Relaxed structures from a DFT study of an O vacancy near the interface of SiO2 on 4H-SiC(11-20)

They can include metastable forms and reference structures, such as a clean host or a free molecule. Learned potentials proposed many of the starting structures, and made any amorphous part.

A periodic cell (C80H4O56Si106, charge -2), relaxed in HSE06:
246
Lattice="10.6618 0 0 0 10.0772 0 0.455 0.5969 26.1351" pbc="T T T"
Si 2.795 0.162 0.641
C 2.805 2.085 0.619
C 8.093 2.124 0.553
C 6.411 9.528 0.635
Si 8.113 0.219 0.737
Si 4.566 5.194 0.739
C 4.544 7.082 0.663
C 10.047 7.233 0.731
Si 6.337 7.628 0.671
Si 1.005 2.638 0.777
Si 6.323 2.734 0.791
C 0.926 4.537 0.797
C 6.329 4.605 0.846
Si 9.917 5.363 0.804
C 1.075 9.52 0.762
Si 1.169 7.677 0.897
Si 5.451 0.147 2.18
Si 0.124 0.172 2.234
Si 3.69 2.668 2.201
Si 9.013 2.73 2.153
C 7.273 7.11 2.226
Si 9.049 7.775 2.234
C 3.675 9.617 2.206
C 9.014 9.66 2.245
C 5.455 2.037 2.273
C 0.11 2.055 2.269
C 3.682 4.553 2.255
C 9.026 4.623 2.283
Si 1.91 5.163 2.299
Si 7.25 5.228 2.326
Si 3.719 7.714 2.254
C 1.983 7.033 2.375
C 2.794 2.055 3.749
C 8.133 2.085 3.731
C 6.361 9.612 3.736
Si 2.805 0.163 3.758
Si 8.131 0.191 3.774
Si 1.013 2.675 3.796
Si 6.352 2.677 3.794
C 1.02 4.557 3.823
C 6.353 4.568 3.823
Si 4.582 5.196 3.791
Si 9.916 5.21 3.816
C 4.618 7.095 3.774
C 9.922 7.112 3.78
Si 1.042 7.716 3.828
Si 6.386 7.729 3.772
C 1.032 9.606 3.766
Si 0.142 0.159 5.314
Si 5.473 0.158 5.296
C 0.134 2.049 5.317
C 5.47 2.05 5.32
Si 3.692 2.674 5.3
Si 9.023 2.684 5.301
C 3.697 4.565 5.319
C 9.028 4.572 5.333
Si 1.923 5.194 5.342
Si 7.252 5.199 5.344
C 1.934 7.09 5.343
C 7.265 7.095 5.307
Si 3.711 7.715 5.311
Si 9.035 7.725 5.321
C 3.698 9.603 5.293
C 9.023 9.617 5.304
C 2.807 2.047 6.828
C 8.137 2.053 6.839
C 4.602 7.086 6.834
C 9.93 7.093 6.847
Si 6.375 7.713 6.847
C 1.035 9.601 6.843
C 6.366 9.602 6.83
Si 2.812 10.23 6.842
Si 8.142 0.16 6.852
Si 1.029 2.672 6.853
Si 6.362 2.672 6.863
C 1.037 4.561 6.863
C 6.367 4.562 6.864
Si 4.594 5.191 6.858
Si 9.925 5.195 6.866
Si 1.045 7.714 6.871
C 5.477 2.044 8.389
C 10.805 2.046 8.37
Si 3.7 2.664 8.376
Si 9.031 2.669 8.396
C 3.709 4.554 8.382
C 9.039 4.559 8.384
Si 1.934 5.189 8.401
Si 7.265 5.188 8.399
C 1.94 7.084 8.387
C 7.271 7.084 8.37
Si 3.715 7.705 8.376
Si 9.045 7.712 8.393
C 3.705 9.593 8.369
C 9.032 9.601 8.38
Si 0.148 10.231 8.392
Si 5.48 10.227 8.384
C 2.811 2.032 9.886
C 8.14 2.044 9.93
Si 1.032 2.664 9.916
Si 6.369 2.661 9.945
C 1.052 4.554 9.92
C 6.381 4.551 9.923
Si 4.607 5.177 9.927
Si 9.938 5.183 9.923
C 4.616 7.071 9.886
C 9.944 7.082 9.911
Si 1.055 7.706 9.932
Si 6.39 7.704 9.915
C 1.036 9.594 9.918
C 6.37 9.592 9.909
Si 2.812 10.218 9.918
Si 8.147 10.228 9.933
C 10.805 2.054 11.417
Si 3.695 2.644 11.432
C 3.72 4.528 11.447
C 9.059 4.55 11.437
C 1.957 7.069 11.444
C 7.306 7.076 11.427
Si 3.728 7.681 11.423
C 3.709 9.57 11.441
C 5.477 2.037 11.476
Si 9.036 2.655 11.495
Si 1.95 5.173 11.473
Si 7.285 5.175 11.46
Si 9.077 7.716 11.465
C 9.032 9.601 11.456
Si 5.472 10.224 11.456
Si 10.811 10.241 11.478
C 2.758 1.992 12.883
C 4.676 6.997 12.881
Si 6.414 7.709 12.946
Si 1.007 2.643 13.02
C 6.399 4.534 12.996
C 1.103 4.57 13.016
Si 4.62 5.116 13.002
Si 9.984 5.2 12.958
C 9.983 7.085 12.985
Si 1.097 7.711 13.006
C 1.033 9.575 12.992
C 6.338 9.599 12.977
Si 2.781 10.194 12.98
Si 8.13 10.218 13.02
C 8.135 2.033 13.057
Si 6.382 2.647 13.051
C 10.79 1.977 14.416
Si 3.57 2.548 14.421
C 9.072 4.587 14.424
Si 3.864 7.628 14.379
Si 9.162 2.703 14.548
Si 7.335 5.253 14.46
C 2.086 7.137 14.525
C 7.299 7.119 14.476
Si 9.071 7.663 14.537
C 3.73 9.47 14.471
C 9.036 9.523 14.482
Si 10.744 10.27 14.507
C 5.368 1.999 14.554
C 3.748 4.448 14.583
Si 1.989 5.245 14.594
Si 5.459 10.178 14.56
H 8.548 9.898 15.39
H 2.901 2.03 15.627
O 4.779 7.203 15.695
O 0.973 4.921 15.827
O 6.473 4.948 15.813
O 9.742 6.846 15.836
O 0.586 9.411 15.828
O 3.087 9.405 15.784
O 6.209 9.411 15.807
O 5.497 2.633 15.855
Si 10.009 5.194 15.934
Si 6.309 7.765 15.927
Si 1.788 8.356 15.946
Si 5.034 4.223 15.98
O 8.567 2.507 16.075
Si 9.288 3.391 17.291
O 1.676 7.567 17.346
O 4.467 4.568 17.434
O 6.913 7.413 17.386
O 10.348 2.557 18.174
O 8.306 3.567 18.566
Si 1.672 7.841 18.938
Si 7.126 8.062 18.861
O 8.566 8.774 18.911
Si 4.519 4.29 19.017
O 5.823 8.997 19.091
O 3.218 8.189 19.234
O 3.734 2.936 19.302
O 0.554 8.947 19.262
Si 9.237 2.504 19.572
O 6.003 4.203 19.567
O 3.879 0.475 19.651
O 9.566 0.898 19.79
O 3.737 5.466 19.785
Si 4.405 9.071 19.844
Si 9.763 9.429 19.808
O 1.377 6.548 19.885
O 7.118 7.016 20.077
Si 3.249 1.78 20.28
O 1.652 1.846 20.365
O 7.817 2.37 20.565
O 10.161 3.318 20.691
Si 6.903 3.642 20.796
Si 2.477 5.723 20.753
Si 0.937 2.991 21.253
O 1.824 4.363 21.308
O 7.739 4.894 21.392
O 4.584 8.661 21.4
O 9.701 8.911 21.354
Si 7.211 6.384 21.552
O 3.719 1.864 21.822
O 5.826 3.348 21.978
O 3.068 6.576 22.017
O 5.74 6.46 22.244
Si 4.428 7.387 22.376
O 8.258 7.118 22.543
Si 4.975 2.247 22.726
Si 9.012 8.523 22.736
O 0.965 2.386 22.785
O 5.837 0.935 23.053
O 7.917 9.588 23.232
O 4.368 7.92 23.906
O 10.146 8.383 23.913
Si 7.137 0.698 23.962
O 8.045 2.039 23.993
O 4.467 2.844 24.131
O 10.017 3.806 24.112
Si 0.837 3.172 24.168
O 2.197 4.065 24.387
O 7.578 4.578 24.477
Si 8.623 3.317 24.777
Si 3.601 3.679 25.163
Si 3.95 8.357 25.381
Si 10.306 9.001 25.387
O 6.457 10.509 25.442
Si 7.759 5.8 25.54
O 7.433 7.414 25.479
O 3.86 9.99 25.508
O 0.762 2.463 25.637
O 4.308 5.095 25.565
O 0.976 9.963 25.551
O 9.158 10.127 25.563
O 9.364 5.667 25.716
O 2.466 7.747 25.719
H 6.005 2.912 25.757
H 1.902 5.531 26.059

A periodic cell (C160H8O113Si212, charge +2), relaxed in HSE06:
493
Lattice="10.6618 10.0772 0 -10.6618 10.0772 0 0.455 0.5969 26.1351" pbc="T T T"
C -2.565 12.212 0.537
C 8.105 12.211 0.54
C -0.622 7.26 0.644
C -4.243 9.532 0.631
C 6.417 9.541 0.614
Si -7.862 10.249 0.632
Si 2.807 10.251 0.633
C -7.83 12.175 0.581
C 2.821 12.175 0.604
Si 4.573 5.215 0.744
C -6.111 7.095 0.669
C 4.554 7.099 0.667
Si -4.319 7.631 0.66
Si 6.347 7.642 0.677
C 1.083 9.542 0.745
Si -2.544 10.307 0.717
Si 8.12 10.304 0.727
Si 4.566 15.286 0.746
Si 1.025 2.651 0.768
C 0.932 4.55 0.779
C -4.335 4.606 0.839
Si -0.74 5.379 0.774
C -9.581 9.526 0.76
Si 1.023 12.736 0.801
Si -4.337 12.823 0.788
Si 6.329 12.814 0.786
C 0.936 14.627 0.809
C -4.326 14.692 0.841
Si -0.738 15.442 0.812
C -0.609 17.31 0.751
Si 1.166 7.694 0.86
Si 1.181 17.759 0.898
Si -1.638 2.744 2.142
Si 0.128 0.181 2.231
C -3.388 7.118 2.213
C 7.273 7.121 2.233
Si -1.613 7.787 2.19
C -6.987 9.629 2.203
C 3.674 9.63 2.203
C -1.645 9.672 2.223
C 9.016 9.669 2.238
Si -5.211 10.233 2.176
Si 5.449 10.236 2.167
Si 0.128 10.261 2.226
Si -6.964 12.757 2.19
Si -1.645 12.818 2.152
Si 3.697 12.757 2.201
Si -1.613 17.859 2.245
C 0.123 2.066 2.261
C -1.63 4.639 2.265
C 3.682 4.565 2.253
Si -3.41 5.235 2.318
Si 1.908 5.176 2.289
Si -6.941 7.725 2.259
Si 3.713 7.727 2.25
C -5.201 12.122 2.269
C 0.115 12.144 2.281
C 5.46 12.123 2.269
C 3.683 14.64 2.261
C -1.637 14.708 2.29
Si -3.412 15.315 2.329
Si 1.912 15.251 2.313
C 1.971 7.049 2.352
C 1.986 17.12 2.384
C -4.303 9.62 3.733
C 6.357 9.622 3.73
C -7.868 12.142 3.743
C -2.53 12.169 3.732
C 8.136 12.173 3.723
Si 1.014 2.686 3.795
C -4.312 4.577 3.82
C 1.017 4.568 3.819
Si -0.75 5.222 3.801
Si 4.576 5.205 3.791
C -6.046 7.105 3.78
C -0.746 7.124 3.754
C 4.608 7.105 3.776
Si -4.279 7.736 3.762
Si 1.034 7.727 3.812
Si 6.377 7.738 3.771
C -9.633 9.614 3.771
C 1.027 9.616 3.765
Si -7.861 10.25 3.753
Si -2.533 10.276 3.759
Si 2.8 10.251 3.754
Si 8.128 10.279 3.764
C 2.791 12.142 3.751
Si -4.312 12.764 3.793
Si 1.011 12.762 3.811
Si 6.352 12.764 3.789
C 1.015 14.643 3.839
C -4.315 14.654 3.828
Si -0.751 15.295 3.824
Si 4.579 15.282 3.794
C -0.745 17.196 3.794
Si 1.037 17.802 3.832
Si 0.133 0.168 5.311
C 0.129 2.058 5.327
Si -1.643 2.695 5.291
C -1.642 4.582 5.328
C 3.687 4.573 5.324
Si -3.418 5.208 5.337
Si 1.913 5.203 5.337
C -3.406 7.104 5.305
C 1.921 7.099 5.34
C 7.253 7.104 5.316
Si -6.961 7.723 5.311
Si -1.637 7.734 5.299
Si 3.698 7.724 5.307
C -6.972 9.613 5.296
C -1.648 9.625 5.298
C 3.688 9.613 5.296
C 9.014 9.624 5.304
Si -5.197 10.243 5.287
Si 0.133 10.244 5.309
Si 5.463 10.244 5.286
C -5.198 12.136 5.324
C 0.126 12.135 5.341
C 5.462 12.136 5.32
Si -6.977 12.76 5.294
Si -1.646 12.769 5.304
Si 3.684 12.76 5.299
C 3.687 14.649 5.328
C -1.645 14.656 5.349
Si -3.42 15.285 5.347
Si -1.638 17.811 5.322
Si 1.913 15.28 5.354
C 1.924 17.175 5.358
C -6.076 7.094 6.845
C -0.747 7.101 6.841
C 4.585 7.094 6.842
Si -4.302 7.721 6.837
Si 6.358 7.722 6.844
C -4.31 9.61 6.833
C 6.351 9.61 6.833
Si -7.864 10.239 6.836
Si -2.535 10.243 6.839
Si 2.797 10.238 6.837
Si 8.127 10.244 6.839
C -7.865 12.132 6.836
C 2.793 12.132 6.841
C 8.126 12.138 6.836
Si 1.019 2.68 6.861
C -4.31 4.569 6.867
C 1.023 4.569 6.871
Si -0.75 5.205 6.855
Si 4.579 5.199 6.856
Si 1.029 7.721 6.861
C -9.641 9.609 6.854
C 1.02 9.61 6.852
C -2.535 12.137 6.854
Si -4.312 12.757 6.862
Si 1.017 12.756 6.875
Si 6.349 12.758 6.854
C -4.308 14.646 6.878
C 1.021 14.644 6.89
Si -0.752 15.279 6.876
Si 4.578 15.276 6.858
C -0.748 17.175 6.862
Si 1.028 17.798 6.875
C 0.127 2.052 8.406
Si -1.648 2.679 8.379
C -1.641 4.567 8.387
C 3.692 4.561 8.394
Si -3.416 5.197 8.39
Si 1.917 5.194 8.399
C -3.411 7.092 8.373
C 1.92 7.091 8.394
C 7.251 7.091 8.384
Si -6.968 7.713 8.374
Si -1.637 7.718 8.375
Si 3.695 7.712 8.371
C -6.978 9.601 8.378
C -1.649 9.608 8.381
C 3.684 9.601 8.377
C 9.014 9.605 8.381
Si -5.202 10.234 8.373
Si 0.127 10.235 8.389
Si 5.459 10.234 8.373
C -5.2 12.129 8.402
C 0.125 12.129 8.425
C 5.456 12.128 8.394
Si 3.679 12.749 8.377
Si -6.979 12.75 8.375
Si -1.649 12.752 8.404
C -1.642 14.641 8.417
C 3.686 14.638 8.398
Si -3.417 15.274 8.405
Si 1.913 15.271 8.417
C 1.917 17.166 8.411
Si -1.639 17.794 8.388
Si 0.128 20.314 8.388
Si 1.015 2.671 9.947
C -4.307 4.558 9.93
C 1.03 4.558 9.94
Si -0.744 5.192 9.911
Si 4.585 5.186 9.925
C -6.075 7.08 9.9
C -0.738 7.088 9.91
C 4.593 7.079 9.898
Si -4.299 7.71 9.9
Si 1.033 7.71 9.922
Si 6.363 7.711 9.909
C -9.652 9.602 9.934
C -4.319 9.601 9.914
C 1.012 9.604 9.933
C 6.345 9.6 9.917
Si -7.874 10.226 9.912
Si -2.542 10.228 9.916
Si 2.79 10.223 9.913
Si 8.121 10.23 9.91
C -7.871 12.117 9.906
C 2.784 12.116 9.912
C 8.118 12.124 9.918
Si -4.316 12.746 9.945
Si 6.342 12.747 9.931
C -4.299 14.635 9.948
Si -0.747 15.266 9.94
Si 4.581 15.263 9.925
C -0.742 17.159 9.931
Si 1.029 17.789 9.938
C -2.539 12.124 9.959
Si 1.013 12.744 9.967
C 1.023 14.632 9.971
Si -1.66 2.673 11.448
C -1.629 4.559 11.442
Si -3.406 5.186 11.449
C -3.384 7.083 11.425
C 1.936 7.076 11.449
C 7.277 7.08 11.446
Si -6.964 7.692 11.422
Si -1.612 7.71 11.444
Si 3.706 7.688 11.421
Si -5.224 10.23 11.443
Si 5.44 10.23 11.447
Si -6.992 12.733 11.435
Si 3.668 12.731 11.434
C 0.108 2.057 11.511
C 3.701 4.537 11.462
Si 1.933 5.183 11.468
C -6.99 9.582 11.454
C -1.658 9.601 11.454
C 3.679 9.579 11.451
C 9.003 9.597 11.453
Si 0.12 10.226 11.471
C -5.207 12.123 11.493
C 5.441 12.121 11.479
Si -1.659 12.73 11.508
C -1.638 14.62 11.499
C 3.688 14.614 11.47
Si -3.416 15.264 11.477
Si 1.928 15.262 11.495
C 1.92 17.154 11.479
Si -1.622 17.79 11.451
Si 0.116 20.313 11.469
C 0.112 12.129 11.552
Si -0.708 5.201 12.948
C -6.024 7.012 12.891
C 4.653 7.008 12.898
Si -4.286 7.714 12.923
Si 6.376 7.72 12.945
C -7.934 12.083 12.911
C 2.743 12.078 12.925
C 1.083 4.596 13.04
Si 4.592 5.131 13.003
C -0.701 7.081 12.982
Si 1.081 7.7 12.993
C -4.367 9.606 12.975
C 1.01 9.575 12.998
C 6.301 9.607 12.985
Si -7.91 10.206 12.982
Si -2.586 10.187 12.985
Si 2.775 10.196 12.983
Si 8.075 10.221 12.967
C 8.082 12.108 12.979
Si 6.331 12.742 13.025
C -4.279 14.62 13.042
C 6.374 14.623 13.004
Si 4.599 15.214 12.996
Si -0.711 15.264 12.975
C -0.722 17.147 13.021
Si 1.068 17.792 13.024
C 0.987 19.665 13.012
Si 1.011 2.701 13.059
C -2.557 12.093 13.085
Si -4.331 12.732 13.057
Si 1.034 12.747 13.096
C 1.072 14.656 13.106
Si -1.688 2.711 14.427
Si -6.821 7.652 14.385
Si 3.864 7.656 14.392
C -1.677 9.502 14.449
Si -7.108 12.647 14.429
Si 3.59 12.637 14.439
C -1.622 4.588 14.454
Si -3.368 5.275 14.464
C -3.404 7.131 14.455
C 7.259 7.138 14.507
C 2.082 7.173 14.521
Si -1.643 7.651 14.496
C -6.971 9.492 14.481
C 3.714 9.498 14.486
C 8.976 9.566 14.456
Si 0.04 10.12 14.482
Si 10.696 10.205 14.509
Si -3.423 15.362 14.528
Si -1.677 17.813 14.484
C 0.056 2.02 14.596
C 3.717 4.47 14.581
Si 1.986 5.295 14.587
Si -5.24 10.199 14.552
Si 5.445 10.2 14.574
C -5.321 12.096 14.568
C 5.372 12.096 14.563
Si -1.653 12.684 14.583
C 3.736 14.542 14.596
C -1.669 14.591 14.61
Si 2.027 15.357 14.628
C 2.053 17.234 14.569
C 0.099 12.012 14.661
H -2.176 9.854 15.357
H 8.476 9.935 15.358
H -7.791 12.147 15.639
H 2.901 12.134 15.643
O -5.912 7.237 15.705
O 4.761 7.253 15.737
Si -0.564 15.503 15.682
O -4.203 4.986 15.833
O 0.955 5.035 15.813
O -0.972 6.894 15.831
O -4.469 9.447 15.791
O -7.611 9.452 15.799
O 3.03 9.458 15.779
O 6.203 9.451 15.829
O -0.928 17.038 15.827
Si -0.651 5.286 15.893
Si -4.38 7.801 15.893
Si 1.784 8.357 15.943
O 0.535 9.396 15.863
O 8.436 12.403 15.942
O 5.487 12.745 15.861
O -5.162 12.757 15.855
O 0.934 15.031 15.904
O -4.256 15.078 15.893
O 0.549 19.513 15.855
O 0.312 2.412 15.989
Si 6.292 7.812 15.979
Si -5.7 14.332 15.985
Si 5.025 14.336 15.977
Si 1.778 18.47 15.988
O -2.085 12.15 16.142
O 0.455 12.233 16.115
Si -1.008 2.794 16.933
Si -0.811 12.225 17.133
O -1.076 4.414 17.198
O -3.734 7.49 17.336
O 1.669 7.575 17.344
O 4.314 4.604 17.403
O 6.979 7.477 17.415
O 4.414 14.706 17.404
O 1.623 17.679 17.383
O -0.908 13.526 18.115
O -1.053 2.078 18.343
O -0.886 11.27 18.745
Si -3.557 8.19 18.774
O -2.15 9.032 18.772
Si 1.697 7.893 18.92
Si 7.185 8.119 18.907
Si 4.471 4.376 18.982
O 8.609 8.895 18.97
Si 4.594 14.43 18.973
Si 1.717 17.929 18.984
O 5.856 9.009 19.116
O -4.842 9.116 19.065
O 0.573 9.069 19.148
O -7.379 8.16 19.188
O 3.238 8.217 19.216
O -6.716 13.001 19.341
O 3.955 13.004 19.277
O -4.63 14.525 19.387
O 6.136 14.461 19.405
O 0.603 19.041 19.357
Si -0.873 9.628 19.524
Si -1.277 12.785 19.538
O -6.903 10.545 19.643
O 3.905 10.55 19.638
O 3.63 5.468 19.792
Si -6.263 9.11 19.837
O 3.777 15.519 19.803
Si -1.38 2.162 19.92
O 1.324 6.676 19.919
O -3.459 7.101 19.925
Si 4.435 9.075 19.862
O -2.812 12.739 19.919
O 1.447 16.644 19.945
Si -0.848 19.336 20.016
O 7.238 7.081 20.132
O 7.753 12.621 20.217
O 1.682 2.039 20.256
Si -7.39 11.903 20.277
Si 3.389 11.895 20.261
O 1.77 12.015 20.293
O 9.643 10.785 20.471
Si -3.813 13.844 20.599
O -0.507 3.264 20.703
Si 6.922 13.907 20.71
Si 2.407 5.813 20.789
O -0.406 13.192 20.777
Si 2.564 15.828 20.809
O -1.052 9.655 21.134
Si 0.967 3.05 21.297
O 1.706 4.486 21.347
O -2.832 5.023 21.302
Si 1.11 13.046 21.35
O 1.837 14.483 21.343
O -2.929 14.967 21.325
Si -3.272 6.564 21.432
O -6.057 8.716 21.383
O 4.603 8.671 21.409
O -0.944 18.53 21.4
Si -3.479 16.464 21.591
O -4.769 13.196 21.677
O -6.993 11.972 21.834
O 3.797 12.014 21.805
O 5.881 13.499 21.857
O 3.022 6.654 22.028
O 3.252 16.63 22.038
O 5.657 6.385 22.135
O -2.067 7.396 22.115
O -4.681 6.678 22.229
Si 4.417 7.4 22.392
Si -6.099 7.457 22.397
Si -1.554 8.866 22.533
Si -5.685 12.337 22.681
Si 5.068 12.408 22.708
O -2.548 17.114 22.728
O 0.999 2.385 22.775
O 1.068 12.413 22.828
Si -1.674 18.47 22.834
O 5.946 11.104 22.994
O 7.982 9.606 23.148
O -2.79 9.669 23.138
O -4.878 11.025 23.081
O -0.422 8.697 23.698
O 4.431 7.921 23.911
O -6.218 7.954 23.918
Si 7.216 10.784 23.947
Si -3.554 10.813 23.977
O 8.123 12.127 23.962
O -2.658 12.161 23.952
O -6.086 13.142 24.001
O -0.636 13.832 24.041
O -0.531 18.382 23.978
O -0.615 3.819 24.077
O 4.539 13.035 24.078
Si 0.86 3.178 24.174
Si 0.857 13.245 24.206
O 2.228 4.056 24.352
O -3.069 4.582 24.449
O 2.215 14.137 24.375
O -3.067 14.678 24.457
Si -2.002 3.337 24.78
Si -2.034 13.411 24.774
Si 3.644 3.718 25.133
Si 3.63 13.781 25.16
Si -0.333 9.084 25.291
Si -6.696 8.372 25.393
Si 3.975 8.375 25.386
O -4.209 10.513 25.44
O 6.492 10.501 25.396
Si -0.358 19.07 25.424
Si -2.908 5.797 25.537
O -3.227 7.413 25.455
O 7.463 7.429 25.491
O -6.794 10.006 25.496
O 0.987 10.034 25.529
O 3.887 10.01 25.498
O 9.149 10.123 25.544
O -1.522 10.164 25.508
Si -2.885 15.888 25.543
O 0.772 2.471 25.631
O 4.305 5.142 25.563
O 4.306 15.205 25.563
O 0.966 20.043 25.555
O -1.3 5.652 25.696
O 2.478 7.778 25.682
O 0.748 12.572 25.67
O -1.276 15.717 25.71
O 2.48 17.837 25.712
H -4.659 13.002 25.755
H 6.016 12.978 25.753
H 1.921 5.547 26.05
H 1.918 15.625 26.076
